Relaxed point defects in Y2Hf2O7 (Fd-3m)

Each is one defect in a periodic cell, named by the atoms that it adds and removes. Nearby atoms may have rearranged, and its site needn't be the most stable one. Unless it was free, the lattice is the bulk crystal's, which may come from another functional.

One O vacancy (Hf16O55Y16, charge +2), loosely relaxed in r2SCAN:
87
Lattice="0 10.4574 0 -10.4574 0 0 0 0 10.4574" pbc="T T T"
Y -10.426 0.011 0.009
Hf -2.594 2.602 0.01
Hf -7.823 7.897 0.044
Y -2.532 7.839 0.05
O -1.321 3.953 0.9
O -6.575 9.347 0.972
O -9.161 4.329 1.247
O -9.068 1.307 1.305
O -1.615 1.307 1.305
O -3.939 3.469 1.311
O -6.885 6.529 1.3
O -3.901 6.534 1.305
O -0.938 6.536 1.309
O -3.914 9.594 1.282
O -9.147 8.733 1.374
O -6.593 3.704 1.636
O -1.305 9.123 1.711
Hf -2.589 0.007 2.602
Y -10.425 2.605 2.606
Hf -7.824 5.169 2.566
Y -2.532 5.241 2.575
Hf -0.005 7.797 2.637
Y -5.217 7.781 2.687
Y -8.007 10.334 2.732
Hf -5.132 2.755 2.753
O -3.939 1.309 3.443
O -9.137 6.48 3.489
O -6.584 1.641 3.72
O -8.739 3.86 3.862
O -1.285 3.9 3.899
O -6.51 6.044 3.874
O -1.319 6.879 3.922
O -3.493 9.159 3.904
O -1.319 0.902 3.952
O -4.257 3.961 3.967
O -9.573 9.09 3.985
O -6.555 9.09 3.978
O -9.157 1.244 4.332
O -3.963 6.579 4.336
Hf -7.824 2.567 5.175
Y -2.532 2.581 5.244
Y 0 5.209 5.209
Hf -2.613 7.841 5.23
Hf -5.243 5.264 5.265
Y -7.884 7.837 5.267
Y -5.203 10.383 5.267
Hf -0.015 10.438 5.273
O -6.515 3.881 6.053
O -1.325 9.152 6.194
O -6.884 1.304 6.538
O -3.903 1.308 6.526
O -0.939 1.309 6.537
O -9.139 3.492 6.483
O -9.197 6.541 6.538
O -6.238 6.532 6.528
O -1.724 6.537 6.537
O -3.973 8.733 6.483
O -3.962 4.332 6.579
O -9.142 9.585 6.589
O -1.32 3.922 6.875
O -6.531 9.177 7.005
Y -2.537 0.045 7.828
Hf -0.008 2.637 7.798
Y -5.212 2.688 7.783
Hf -2.612 5.232 7.839
Y -7.885 5.26 7.829
Hf -5.249 7.8 7.797
Hf -7.824 0.043 7.901
Y -0.018 7.86 7.865
O -9.154 1.369 8.734
O -3.974 6.483 8.728
O -1.312 1.717 9.122
O -9.572 3.983 9.09
O -6.552 3.98 9.088
O -4.272 9.102 9.097
O -3.494 3.908 9.16
O -1.324 6.196 9.151
O -6.53 7.011 9.174
O -8.742 9.209 9.21
O -1.294 9.178 9.174
O -6.585 0.968 9.361
O -3.924 1.29 9.592
O -9.143 6.588 9.582
Y -8.003 2.733 10.332
Hf -5.124 10.316 10.317
Y -5.197 5.269 10.378
Hf -0.014 5.272 10.437

One O vacancy (Hf16O55Y16, charge +1, atomic moments summing to 0.5 μB), loosely relaxed in r2SCAN:
87
Lattice="0 10.4574 0 -10.4574 0 0 0 0 10.4574" pbc="T T T"
Y -10.427 0.01 0.007
Hf -2.642 2.595 0.015
Hf -7.819 7.895 0.036
Y -2.574 7.871 0.066
O -1.304 3.922 0.875
O -6.577 9.343 0.971
O -9.152 4.329 1.248
O -9.083 1.304 1.303
O -1.667 1.305 1.304
O -3.899 3.617 1.315
O -6.883 6.531 1.3
O -3.905 6.535 1.306
O -0.946 6.535 1.307
O -3.892 9.455 1.29
O -9.147 8.733 1.365
O -6.583 3.713 1.639
O -1.3 9.146 1.738
Hf -2.639 0.016 2.595
Y -10.425 2.6 2.601
Hf -5.138 2.636 2.635
Hf -7.817 5.174 2.572
Y -2.577 5.203 2.559
Hf -0.011 7.801 2.638
Y -5.203 7.796 2.672
Y -7.996 10.337 2.728
O -9.148 6.467 3.471
O -3.894 1.318 3.614
O -6.575 1.64 3.724
O -1.3 0.875 3.92
O -8.736 3.857 3.859
O -4.302 3.912 3.91
O -1.289 3.893 3.892
O -6.524 6.067 3.889
O -1.306 6.899 3.94
O -3.526 9.156 3.914
O -9.549 9.087 3.984
O -6.547 9.098 3.974
O -9.147 1.247 4.332
O -3.948 6.557 4.32
Hf -7.816 2.572 5.176
Y -2.578 2.562 5.205
Hf -5.233 5.233 5.231
Y -0.007 5.209 5.203
Hf -2.618 7.843 5.227
Y -7.849 7.846 5.289
Y -5.183 10.404 5.252
Hf -0.015 10.437 5.265
O -6.528 3.897 6.073
O -1.308 9.135 6.172
O -6.881 1.304 6.537
O -3.905 1.309 6.535
O -0.945 1.308 6.534
O -9.145 3.475 6.472
O -9.191 6.539 6.534
O -6.177 6.536 6.53
O -1.738 6.541 6.54
O -3.954 8.75 6.509
O -3.948 4.317 6.555
O -9.143 9.59 6.591
O -1.306 3.94 6.894
O -6.544 9.161 6.988
Hf -0.013 2.639 7.8
Y -5.199 2.675 7.797
Hf -2.618 5.227 7.84
Y -7.852 5.275 7.827
Hf -5.231 7.835 7.833
Hf -7.819 0.039 7.898
Y -2.577 0.06 7.865
Y -0.039 7.85 7.854
O -9.151 1.363 8.733
O -3.957 6.506 8.745
O -1.302 1.74 9.146
O -9.549 3.983 9.088
O -6.549 3.975 9.095
O -1.31 6.171 9.134
O -3.526 3.914 9.154
O -6.543 6.992 9.158
O -8.74 9.212 9.212
O -4.314 9.156 9.156
O -1.297 9.177 9.176
O -6.583 0.966 9.352
O -3.896 1.291 9.454
O -9.146 6.592 9.592
Y -7.995 2.729 10.34
Y -5.186 5.258 10.395
Hf -0.016 5.265 10.436
Hf -5.139 10.433 10.434

One Y vacancy (Hf16O56Y15, charge -3), loosely relaxed in r2SCAN:
87
Lattice="0 10.4574 0 -10.4574 0 0 0 0 10.4574" pbc="T T T"
Hf -2.664 2.667 0.001
Hf -7.787 7.799 0.004
Y -2.487 7.984 0.157
O -1.279 3.903 0.917
O -6.56 9.189 0.928
O -5.992 1.339 1.286
O -3.937 3.658 1.309
O -9.155 4.477 1.332
O -6.801 6.526 1.316
O -3.885 6.578 1.284
O -0.923 6.573 1.27
O -3.886 9.55 1.271
O -9.023 1.433 1.429
O -1.991 1.43 1.425
O -9.031 8.458 1.427
O -6.519 3.947 1.798
O -1.419 9.041 2.009
Y -0.14 2.508 2.488
Y -7.97 10.312 2.506
Hf -5.232 2.626 2.617
Hf -7.833 5.234 2.626
Y -2.638 5.23 2.632
Y -5.234 7.822 2.634
Hf -2.662 0.01 2.667
Hf -10.455 7.792 2.665
O -3.941 1.316 3.65
O -9.141 6.527 3.661
O -1.281 0.936 3.903
O -6.527 1.791 3.92
O -8.66 3.942 3.94
O -4.272 3.936 3.929
O -1.291 3.891 3.882
O -6.52 6.193 3.937
O -1.317 6.803 3.929
O -3.653 9.141 3.927
O -9.539 9.183 3.896
O -6.57 9.165 3.892
O -3.937 6.518 4.26
O -9.14 1.314 4.461
Hf -0.003 0.001 5.229
Hf -7.829 2.62 5.222
Y -2.637 2.636 5.216
Hf -5.226 5.228 5.225
Y -0.004 5.232 5.228
Y -7.822 7.814 5.232
Hf -2.627 7.831 5.221
Y -5.218 10.442 5.234
O -1.337 9.156 5.985
O -6.511 3.926 6.179
O -6.799 1.308 6.51
O -9.132 3.655 6.521
O -3.93 4.269 6.511
O -6.2 6.509 6.521
O -1.791 6.517 6.51
O -3.965 8.639 6.495
O -3.874 1.286 6.57
O -0.905 1.279 6.571
O -9.172 6.569 6.574
O -9.191 9.535 6.567
O -1.309 3.933 6.8
O -6.53 9.134 6.799
Y -5.226 2.634 7.808
Hf -10.443 2.675 7.794
Y -7.82 5.227 7.817
Hf -2.621 5.226 7.826
Hf -5.238 7.824 7.83
Hf -7.792 10.455 7.785
Y -2.459 0.173 7.968
Y -10.304 7.96 7.977
O -9.023 1.428 8.456
O -3.952 6.5 8.646
O -1.412 2.01 9.037
O -8.449 9.04 9.037
O -1.424 9.034 9.029
O -3.647 3.928 9.133
O -1.314 5.996 9.133
O -6.529 6.798 9.142
O -4.475 9.123 9.144
O -6.55 0.918 9.164
O -9.523 3.901 9.185
O -6.564 3.884 9.16
O -3.878 1.266 9.534
O -9.183 6.573 9.545
Y -7.943 2.474 10.305
Y -5.224 5.233 10.446
Hf -5.224 10.455 10.45
Hf 0.001 5.234 10.455

One Hf vacancy (Hf15O56Y16, charge -3, atomic moments summing to 0.9 μB), loosely relaxed in r2SCAN:
87
Lattice="0 10.4574 0 -10.4574 0 0 0 0 10.4574" pbc="T T T"
Y -0.001 0.002 0.001
Y -7.828 2.627 0.016
Hf 0 5.227 -0.001
Hf -7.845 7.844 0
O -1.28 3.894 0.898
O -6.562 9.178 0.9
O -3.923 6.531 1.237
O -9.143 1.308 1.315
O -6.091 1.331 1.329
O -1.701 1.304 1.304
O -3.944 3.522 1.263
O -9.127 4.359 1.335
O -6.94 6.51 1.264
O -0.9 6.564 1.278
O -9.15 8.762 1.308
O -3.891 9.554 1.275
O -1.302 9.153 1.697
O -6.508 3.948 1.772
Y -7.821 0.015 2.636
Y -10.425 2.636 2.636
Hf -10.456 7.844 2.613
Hf -2.613 10.456 2.611
Hf -5.179 2.677 2.676
Y -2.694 5.221 2.69
Hf -7.777 5.277 2.681
Y -5.232 7.76 2.691
O -3.94 1.267 3.524
O -9.193 6.512 3.522
O -1.278 0.899 3.893
O -6.507 1.772 3.947
O -4.029 3.856 3.85
O -1.236 3.919 3.924
O -6.6 6.426 3.853
O -1.264 6.938 3.945
O -9.554 9.178 3.895
O -6.533 9.216 3.926
O -3.526 9.191 3.942
O -8.688 3.949 3.951
O -3.852 6.601 4.02
O -9.125 1.332 4.355
Y -2.701 2.684 5.214
Y -0.007 5.23 5.233
Y -7.765 7.756 5.225
Hf -2.68 7.777 5.177
Y -5.234 10.451 5.233
Hf 0.001 10.456 5.229
Hf -7.774 2.677 5.277
O -1.338 9.128 6.098
O -6.595 3.848 6.429
O -3.925 1.23 6.535
O -6.942 1.257 6.507
O -9.184 3.522 6.517
O -9.224 6.532 6.533
O -1.78 6.506 6.504
O -3.956 8.682 6.502
O -0.896 1.28 6.562
O -3.848 4.02 6.596
O -6.434 6.597 6.602
O -9.183 9.551 6.567
O -1.252 3.952 6.945
O -6.513 9.192 6.94
Hf -10.454 2.612 7.845
Y -5.218 2.698 7.768
Y -7.765 5.218 7.756
Hf -2.681 5.175 7.774
Hf -5.283 7.769 7.774
Y -0.016 7.825 7.828
Y -2.632 10.424 7.819
Hf -7.846 10.456 7.845
O -3.954 6.501 8.682
O -9.148 1.306 8.766
O -1.336 6.097 9.126
O -4.354 9.121 9.121
O -1.311 9.142 9.15
O -6.561 0.898 9.177
O -1.303 1.699 9.152
O -9.548 3.894 9.181
O -6.535 3.923 9.224
O -3.528 3.938 9.188
O -6.512 6.938 9.196
O -8.764 9.151 9.153
O -3.891 1.274 9.55
O -9.184 6.567 9.555
Y -2.64 7.818 10.431
Hf -2.612 2.611 10.455
Y -5.229 5.234 10.454
Hf -5.226 10.452 10.454

One interstitial O atom (Hf16O57Y16, charge -2), loosely relaxed in r2SCAN:
89
Lattice="0 10.4574 0 -10.4574 0 0 0 0 10.4574" pbc="T T T"
Y -5.187 5.212 0.017
Hf -0.027 5.197 0.039
Hf -5.131 0.098 0.132
Hf -2.701 2.513 0.095
Y -7.798 2.586 0.068
Y -2.654 7.875 0.073
O -1.309 3.87 0.897
O -6.525 9.173 0.889
O -6.907 6.532 1.24
O -9.14 1.284 1.299
O -3.907 1.312 1.318
O -1.431 1.286 1.284
O -3.892 3.79 1.317
O -9.118 4.265 1.277
O -3.935 6.536 1.321
O -0.958 6.526 1.318
O -9.167 8.774 1.263
O -6.384 1.298 1.377
O -3.943 9.293 1.366
O -6.48 3.892 1.689
O -1.351 9.159 1.718
Hf -2.686 0.105 2.53
Hf -5.099 2.538 2.54
Y -7.839 0.008 2.604
Y -0.014 2.552 2.575
Hf -7.784 5.217 2.562
Y -2.649 5.231 2.616
Y -5.226 7.842 2.604
Hf -0.01 7.876 2.593
O -9.188 6.474 3.367
O -3.859 1.356 3.794
O -1.278 0.911 3.871
O -4.302 3.939 3.898
O -1.26 3.941 3.916
O -8.69 3.969 3.932
O -6.522 6.158 3.869
O -9.509 9.131 3.904
O -6.492 9.197 3.946
O -6.442 1.763 3.963
O -1.236 6.963 3.981
O -3.474 9.228 3.953
O -9.108 1.337 4.263
O -3.876 6.567 4.276
Y -10.312 5.272 5.056
Hf -10.431 0.014 5.189
Y -5.126 0.082 5.212
Hf -7.797 2.634 5.222
Y -2.593 2.644 5.246
Hf -5.222 5.258 5.191
Hf -2.594 7.885 5.228
Y -7.724 8.006 5.378
O -6.616 4.074 6.118
O -1.165 9.089 6.124
O -5.965 6.716 6.412
O -8.983 9.74 6.427
O -0.9 1.292 6.52
O -9.184 3.499 6.509
O -3.965 4.327 6.547
O -9.123 6.585 6.515
O -6.867 1.42 6.608
O -3.878 1.356 6.555
O -1.803 6.562 6.595
O -3.833 8.842 6.591
O -1.359 3.895 6.98
O -6.479 9.222 6.996
Hf -0.034 2.613 7.848
Y -2.623 0.045 7.883
Hf -7.794 0.074 7.893
Y -5.191 2.616 7.882
Y -7.937 5.18 7.889
Hf -2.647 5.198 7.87
Y -0.11 7.728 7.878
Hf -5.17 7.895 7.883
O -9.15 1.335 8.788
O -3.932 6.536 8.814
O -6.59 6.961 9.045
O -9.574 3.972 9.1
O -1.293 6.103 9.143
O -8.748 9.148 9.083
O -6.508 0.933 9.239
O -1.338 1.711 9.159
O -6.561 3.939 9.151
O -3.541 3.891 9.189
O -1.308 9.126 9.156
O -4.308 9.179 9.23
O -3.923 1.302 9.301
O -9.176 6.542 9.6
Y -10.441 0.015 10.445
Hf -7.823 7.878 10.414

One interstitial O atom (Hf16O57Y16, charge -1, atomic moments summing to 0.9 μB), loosely relaxed in r2SCAN:
89
Lattice="0 10.4574 0 -10.4574 0 0 0 0 10.4574" pbc="T T T"
Y -7.811 2.597 0.042
Y -5.173 5.225 0.015
Hf -0.027 5.2 0.025
Y -2.645 7.854 0.038
Hf -5.094 0.141 0.058
Hf -2.692 2.523 0.098
O -6.478 9.196 0.806
O -1.318 3.888 0.907
O -9.144 1.325 1.317
O -6.406 1.252 1.337
O -3.906 1.309 1.306
O -1.437 1.297 1.299
O -3.902 3.78 1.319
O -9.126 4.311 1.284
O -3.901 6.525 1.331
O -0.907 6.532 1.322
O -6.897 6.551 1.255
O -9.122 8.796 1.288
O -3.995 9.26 1.333
O -6.5 3.864 1.702
O -1.38 9.149 1.727
Hf -2.69 0.112 2.539
Hf -5.102 2.53 2.54
Y -0.016 2.582 2.576
Hf -7.788 5.228 2.575
Y -2.624 5.212 2.59
Hf -10.453 7.881 2.601
Y -7.862 0.093 2.704
Y -5.128 7.803 2.724
O -9.148 6.519 3.427
O -3.892 1.326 3.79
O -1.309 0.891 3.88
O -6.493 1.743 3.915
O -4.316 3.905 3.901
O -1.276 3.936 3.92
O -8.705 3.968 3.928
O -6.488 6.125 3.874
O -9.534 9.165 3.917
O -6.504 9.179 3.948
O -3.499 9.183 3.912
O -1.235 6.978 3.972
O -9.125 1.334 4.295
O -3.877 6.55 4.303
Y -10.347 5.258 5.103
Hf -10.449 0.019 5.212
Y -5.154 0.057 5.231
Hf -7.803 2.642 5.22
Y -2.612 2.64 5.249
Hf -5.214 5.236 5.209
Hf -2.582 7.88 5.23
Y -7.769 7.97 5.349
O -6.577 4.018 6.14
O -1.227 9.132 6.149
O -3.891 1.343 6.543
O -0.905 1.315 6.528
O -9.163 3.513 6.516
O -3.937 4.319 6.548
O -9.133 6.568 6.526
O -6.03 6.649 6.455
O -9.052 9.665 6.48
O -6.89 1.379 6.567
O -1.766 6.57 6.586
O -3.87 8.812 6.556
O -1.324 3.928 6.97
O -6.5 9.201 6.966
Y -2.609 0.041 7.851
Hf -7.799 0.059 7.876
Y -5.191 2.621 7.857
Hf -0.021 2.629 7.856
Y -7.89 5.182 7.86
Hf -2.631 5.21 7.875
Y -0.099 7.77 7.858
Hf -5.187 7.892 7.868
O -9.132 1.342 8.784
O -3.933 6.545 8.8
O -9.55 3.972 9.11
O -6.583 6.969 9.064
O -8.727 9.165 9.114
O -6.483 0.944 9.194
O -1.312 1.729 9.176
O -6.532 3.941 9.153
O -3.514 3.909 9.195
O -1.307 6.142 9.157
O -4.298 9.2 9.189
O -1.298 9.153 9.161
O -3.895 1.328 9.279
O -9.184 6.549 9.572
Y -10.429 0.053 10.442
Hf -7.866 7.829 10.398

One interstitial Y atom (Hf16O56Y17, charge +3), loosely relaxed in r2SCAN:
89
Lattice="0 10.4574 0 -10.4574 0 0 0 0 10.4574" pbc="T T T"
Hf -2.664 2.687 0.049
Hf -7.77 7.793 0.05
Y -7.812 2.644 0.15
O -1.372 4.083 0.798
O -6.375 9.085 0.802
O -3.843 6.615 1.232
O -3.864 9.815 1.248
O -6.211 1.259 1.256
O -9.197 4.245 1.255
O -0.638 6.591 1.251
O -9.158 1.296 1.37
O -1.686 1.455 1.372
O -4.049 3.614 1.436
O -6.841 6.406 1.434
O -9.002 8.77 1.373
O -1.253 9.203 1.58
O -6.714 3.741 2.09
Y -2.127 5.423 2.417
Y -5.034 8.332 2.421
Hf -2.493 0.055 2.609
Y -5.168 5.286 2.555
Hf -10.401 7.963 2.61
Hf -5.282 2.326 2.669
Y -0.024 2.507 2.738
Hf -8.129 5.174 2.668
Y -7.945 10.429 2.736
O -3.87 1.257 3.596
O -9.196 6.588 3.595
O -1.369 7.038 3.761
O -3.41 9.081 3.756
O -1.255 0.933 3.943
O -1.4 3.949 3.889
O -6.504 9.059 3.894
O -9.52 9.201 3.944
O -6.578 1.493 3.963
O -8.965 3.879 3.962
O -4.704 3.741 4.102
O -6.714 5.749 4.1
O -4.05 6.407 4.228
O -9.155 1.301 4.384
Hf -7.835 2.623 5.219
Y -2.766 2.647 5.197
Y -7.815 7.697 5.198
Hf -2.663 7.793 5.154
Y -0.027 5.107 5.33
Y -5.351 10.435 5.334
Hf -0.022 10.433 5.291
Hf -5.284 5.175 5.516
O -1.356 9.098 6.071
O -6.579 3.88 6.349
O -1.687 6.469 6.387
O -3.987 8.771 6.385
O -7 1.302 6.54
O -3.983 1.3 6.547
O -9.156 3.458 6.54
O -9.16 6.474 6.543
O -0.951 1.244 6.595
O -3.871 4.246 6.584
O -6.212 6.588 6.584
O -9.209 9.5 6.594
O -1.257 3.897 6.904
O -6.558 9.203 6.906
Y -2.571 0.06 7.779
Hf -2.494 5.232 7.786
Y -10.396 7.882 7.784
Hf -5.223 7.964 7.784
Y -5.351 2.512 7.869
Hf -0.024 2.551 7.864
Y -7.95 5.105 7.865
Hf -7.906 10.434 7.865
O -3.864 6.593 8.481
O -9.212 1.245 8.795
O -6.56 0.936 9.099
O -9.521 3.896 9.098
O -1.253 6.26 9.096
O -4.195 9.205 9.095
O -1.231 9.226 9.073
O -1.36 1.77 9.198
O -6.507 3.954 9.244
O -3.416 4.083 9.215
O -6.371 7.047 9.216
O -8.687 9.099 9.201
O -3.99 1.456 9.53
O -9.001 6.469 9.528
Y -5.032 5.426 9.97
Hf -5.226 0.056 10.337
Hf -10.399 5.232 10.337
Y -2.487 7.972 10.328
Y -10.395 0.058 10.416

One interstitial Hf atom (Hf17O56Y16, charge +4), loosely relaxed in r2SCAN:
89
Lattice="0 10.4574 0 -10.4574 0 0 0 0 10.4574" pbc="T T T"
Y -7.864 2.594 0.039
Hf -2.646 2.689 0.032
Hf -7.767 7.809 0.032
O -1.35 4.051 0.836
O -6.406 9.104 0.836
O -6.207 1.294 1.246
O -9.158 4.252 1.243
O -0.705 6.6 1.244
O -3.855 9.746 1.239
O -3.918 6.538 1.305
O -9.169 1.286 1.354
O -1.724 1.449 1.372
O -9.009 8.736 1.37
O -4.077 3.794 1.462
O -6.66 6.379 1.461
O -1.244 9.212 1.609
O -6.626 3.828 2.099
Y -2.151 5.395 2.448
Y -5.063 8.306 2.448
Hf -2.513 0.049 2.611
Hf -5.181 5.272 2.568
Hf -10.405 7.944 2.613
Hf -5.282 2.34 2.669
Y -0.026 2.518 2.713
Hf -8.114 5.174 2.668
Y -7.935 10.432 2.713
O -3.86 1.293 3.592
O -9.156 6.601 3.589
O -1.346 7.004 3.794
O -3.446 9.102 3.787
O -1.257 0.93 3.941
O -1.376 3.931 3.909
O -6.522 9.083 3.91
O -9.524 9.2 3.943
O -6.568 1.527 3.953
O -4.712 3.828 4.013
O -8.932 3.89 3.952
O -6.625 5.74 4.011
O -4.075 6.379 4.045
O -9.155 1.302 4.377
Hf -7.842 2.617 5.226
Y -2.655 2.594 5.248
Y -7.863 7.808 5.248
Hf -2.645 7.811 5.152
Y -0.027 5.131 5.322
Y -5.327 10.434 5.323
Hf -0.016 10.44 5.279
Hf -5.282 5.174 5.5
O -1.361 9.098 6.056
O -6.567 3.891 6.315
O -1.724 6.47 6.395
O -3.987 8.733 6.392
O -6.993 1.303 6.539
O -9.155 3.466 6.54
O -3.86 4.25 6.547
O -6.205 6.598 6.544
O -3.968 1.289 6.557
O -0.967 1.256 6.585
O -9.17 6.49 6.552
O -9.202 9.488 6.588
O -1.258 3.901 6.909
O -6.557 9.201 6.91
Y -2.592 0.039 7.801
Hf -2.514 5.229 7.792
Y -10.415 7.859 7.808
Hf -5.228 7.944 7.79
Y -5.328 2.522 7.87
Hf -0.017 2.563 7.859
Y -7.939 5.129 7.865
Hf -7.894 10.441 7.859
O -3.858 6.6 8.55
O -9.202 1.255 8.811
O -6.557 0.932 9.101
O -9.525 3.9 9.1
O -1.246 6.23 9.089
O -4.225 9.213 9.085
O -1.259 9.198 9.101
O -1.362 1.787 9.201
O -6.525 3.935 9.221
O -3.452 4.051 9.195
O -6.407 7.008 9.194
O -8.67 9.098 9.204
O -3.988 1.449 9.567
O -9.011 6.473 9.562
Y -5.063 5.397 9.995
Y -10.412 0.032 10.437
Hf -5.228 0.05 10.356
Hf -10.406 5.23 10.356
Y -2.523 7.94 10.362

O in place of one Y atom (Hf16O57Y15, charge +1, atomic moments summing to 1.7 μB), loosely relaxed in r2SCAN:
88
Lattice="0 10.4574 0 -10.4574 0 0 0 0 10.4574" pbc="T T T"
Hf -2.751 2.687 0.039
Hf -7.725 7.831 0.101
Y -7.716 2.821 0.166
O -1.347 3.981 0.936
O -6.278 9.075 0.993
O -9.414 1.207 1.106
O -0.565 6.684 1.107
O -6.509 1.317 1.273
O -4.118 3.626 1.279
O -9.145 4.224 1.344
O -3.832 6.647 1.278
O -6.923 6.378 1.38
O -8.99 8.632 1.434
O -4.037 0.673 1.501
O -1.959 1.434 1.474
O -1.621 9.061 1.74
O -6.698 3.685 2.208
Hf -5.144 2.362 2.619
Hf -0.104 7.996 2.647
Y -7.832 10.28 2.601
Y -0.102 2.769 2.704
Y -2.828 5.144 2.678
Y -5.375 7.636 2.712
Hf -7.908 5.177 2.756
Hf -2.514 0.023 2.918
O -9.265 6.567 3.581
O -3.852 9.049 3.647
O -1.457 6.761 3.697
O -9.093 1.296 3.945
O -3.847 1.274 3.938
O -1.205 1.282 3.935
O -6.477 1.492 3.935
O -4.399 3.818 3.932
O -1.416 3.994 3.932
O -6.597 9.053 3.946
O -9.378 9.192 3.939
O -6.648 6.11 4.062
O -8.924 3.939 4.223
O -4.025 6.446 4.296
O -1.401 9.319 4.51
Hf -2.706 7.849 4.985
Hf -10.368 0.162 5.134
Y -0.142 5.45 5.095
Hf -7.796 2.398 5.156
Y -7.971 7.832 5.177
Y -5.182 10.398 5.241
Y -2.66 2.579 5.306
Hf -5.293 5.122 5.277
O -6.743 3.889 6.183
O -1.716 6.679 6.383
O -6.661 1.207 6.463
O -3.785 8.813 6.484
O -1.158 1.044 6.597
O -9.094 1.674 6.638
O -3.893 4.29 6.557
O -9.095 6.424 6.588
O -9.36 9.419 6.563
O -3.948 1.315 6.651
O -5.936 6.466 6.669
O -1.083 3.942 6.831
O -6.57 9.114 6.89
Hf -2.514 5.313 7.743
Hf -7.876 10.443 7.658
Hf -0.139 2.488 7.805
Y -5.343 2.553 7.784
Hf -5.114 7.947 7.85
Y -7.611 5.429 7.953
Y -2.679 0.134 8.081
Y -10.163 7.837 8.081
O -3.726 6.672 8.663
O -1.366 8.984 8.854
O -9.452 3.782 8.985
O -1.119 6.057 9.037
O -8.363 9.022 9.029
O -6.719 1.007 9.09
O -1.494 1.907 9.087
O -3.345 4.149 9.211
O -6.332 6.959 9.217
O -6.437 3.996 9.27
O -4.366 9.281 9.26
O -9.353 1.129 9.357
O -4.109 1.511 9.443
O -8.952 6.443 9.595
Y -4.961 5.401 10.275
Hf -5.374 0.186 10.411
O -9.979 0.637 10.444
Hf -10.39 5.154 10.418
Y -2.264 7.756 10.409

O in place of one Y atom (Hf16O57Y15, charge -1), loosely relaxed in r2SCAN:
88
Lattice="0 10.4574 0 -10.4574 0 0 0 0 10.4574" pbc="T T T"
O -0.623 9.839 0.129
Y -5.471 4.988 0.261
O -1.512 4.073 0.88
O -6.384 8.947 0.882
O -4.201 3.362 1.205
O -7.095 6.261 1.212
O -3.946 6.511 1.238
O -0.872 6.593 1.311
O -8.92 8.491 1.349
O -1.223 9.236 1.34
O -3.865 9.583 1.314
O -6.083 1.097 1.44
O -1.977 1.538 1.355
O -9.365 4.377 1.444
O -9.048 1.413 1.566
O -6.684 3.777 1.87
Y -0.222 2.644 2.345
Y -7.814 10.241 2.347
Hf -2.592 0.114 2.603
Y -2.432 5.477 2.622
Hf -10.34 7.871 2.598
Y -4.99 8.026 2.621
Hf -5.334 2.52 2.675
Hf -7.942 5.124 2.678
O -3.911 1.278 3.608
O -9.194 6.543 3.611
O -1.066 0.902 3.791
O -1.371 7.22 3.815
O -3.292 9.114 3.841
O -9.55 9.393 3.789
O -4.386 3.901 3.898
O -1.315 4.013 3.858
O -6.564 6.073 3.904
O -6.453 9.139 3.858
O -6.686 1.668 4.054
O -8.785 3.77 4.057
O -3.883 6.579 4.37
Y -2.64 2.704 5.206
Hf -5.202 5.256 5.157
Y -7.755 7.815 5.209
Y -5.307 0.108 5.312
Y -10.339 5.137 5.32
Hf -2.59 7.877 5.345
Hf -0.059 10.395 5.359
Hf -7.794 2.657 5.47
O -9.17 1.282 6.013
O -6.47 3.985 6.228
O -1.217 1.278 6.446
O -1.487 6.473 6.39
O -3.98 8.976 6.411
O -1.309 9.148 6.384
O -9.179 9.236 6.445
O -3.935 1.426 6.531
O -3.859 4.322 6.474
O -9.031 6.517 6.536
O -6.134 6.596 6.479
O -6.547 9.213 6.749
O -6.669 1.403 6.752
O -9.049 3.781 6.754
O -1.24 3.907 6.753
Hf -7.962 0.011 7.683
Hf -10.443 2.49 7.687
Hf -2.501 5.22 7.727
Hf -5.239 7.954 7.734
Y -5.15 2.777 7.823
Y -7.678 5.303 7.826
Y -2.643 0.218 7.855
Y -10.236 7.813 7.856
O -3.606 6.85 8.098
O -9.257 1.195 8.679
O -1.59 1.997 8.883
O -8.454 8.863 8.878
O -1.32 6.175 9.138
O -4.283 9.131 9.147
O -6.662 3.792 9.22
O -3.64 4.189 9.154
O -6.266 6.813 9.16
O -6.793 0.62 9.314
O -9.833 3.661 9.316
O -1.24 9.215 9.397
O -4.085 1.388 9.46
O -9.066 6.371 9.464
Y -2.768 7.687 10.208
Y -8.127 2.325 10.272
Hf -2.736 2.731 10.372
Hf -0.011 5.207 10.429
Hf -7.725 7.722 10.374
Hf -5.248 10.447 10.431
